Relaxed point defects in CrAgSe2 (R3m)

Each is one defect in a periodic cell, named by the atoms that it adds and removes. Nearby atoms may have rearranged, and its site needn't be the most stable one. Unless it was free, the lattice is the bulk crystal's, which may come from another functional.

One Ag vacancy (Ag17Cr18Se36, net moment 0.3 μB), relaxed in r2SCAN+rVV10:
71
Lattice="11.1063 0 0 -5.5532 -9.6184 0 -12.9574 -11.7558 -14.0384" pbc="T T T"
Cr -7.398 -14.972 -14.035
Cr -5.527 -11.753 -14.031
Se -12.938 -13.877 -12.655
Se -11.114 -10.681 -12.696
Se -14.813 -17.122 -12.649
Se -11.062 -17.121 -12.634
Se -7.344 -17.133 -12.637
Se -9.259 -13.916 -12.598
Se -5.512 -13.916 -12.614
Se -7.385 -10.67 -12.61
Se -3.644 -10.718 -12.617
Ag -8.916 -18.337 -10.851
Ag -12.96 -17.942 -10.887
Ag -11.327 -15.073 -10.872
Ag -3.469 -15.083 -10.88
Ag -7.366 -15.009 -10.91
Ag -9.205 -11.771 -10.893
Ag -5.519 -11.776 -10.897
Ag -0.649 -10.274 -10.277
Se -11.111 -14.964 -8.369
Se -7.42 -14.964 -8.393
Se -3.709 -14.963 -8.376
Se -9.269 -11.753 -8.371
Se -5.564 -11.753 -8.378
Se -1.899 -11.754 -8.45
Se -7.41 -8.553 -8.385
Se -3.714 -8.548 -8.366
Se -0.033 -8.512 -8.421
Cr -9.244 -13.904 -7.055
Cr -5.584 -13.903 -7.066
Cr -1.852 -13.864 -7.069
Cr -7.411 -10.672 -7.055
Cr -3.685 -10.699 -7.057
Cr -0.067 -10.675 -7.067
Cr -1.859 -7.467 -7.052
Cr 1.856 -7.5 -7.065
Cr -5.586 -7.487 -7.046
Se -7.412 -12.805 -5.634
Se -3.719 -12.841 -5.648
Se 0.009 -12.825 -5.644
Se -5.543 -9.634 -5.631
Se -1.865 -9.596 -5.619
Se 1.82 -9.635 -5.643
Se -3.729 -6.421 -5.624
Se 0.017 -6.428 -5.647
Se 3.684 -6.387 -5.638
Ag -0.214 -4.41 -3.866
Ag -3.439 -10.877 -3.831
Ag -0.24 -10.825 -3.828
Ag -7.416 -10.371 -3.828
Ag 2.112 -7.67 -3.831
Ag -5.81 -7.612 -3.847
Ag -1.832 -7.215 -3.844
Ag -3.503 -4.399 -3.843
Ag 3.727 -3.98 -3.834
Se 0.025 -4.284 -1.367
Se -3.679 -10.699 -1.336
Se 0.025 -10.697 -1.325
Se 3.71 -10.696 -1.333
Se -1.824 -7.497 -1.343
Se 1.868 -7.487 -1.334
Se 5.575 -7.492 -1.349
Se 3.718 -4.287 -1.335
Se 7.415 -4.274 -1.337
Cr -5.542 -9.624 -0.008
Cr -3.675 -6.42 -0.016
Cr 0.011 -6.396 -0.018
Cr 3.74 -6.441 -0.007
Cr -1.808 -3.236 -0.018
Cr 1.856 -3.221 -0.014
Cr 3.732 -0.022 -0.001
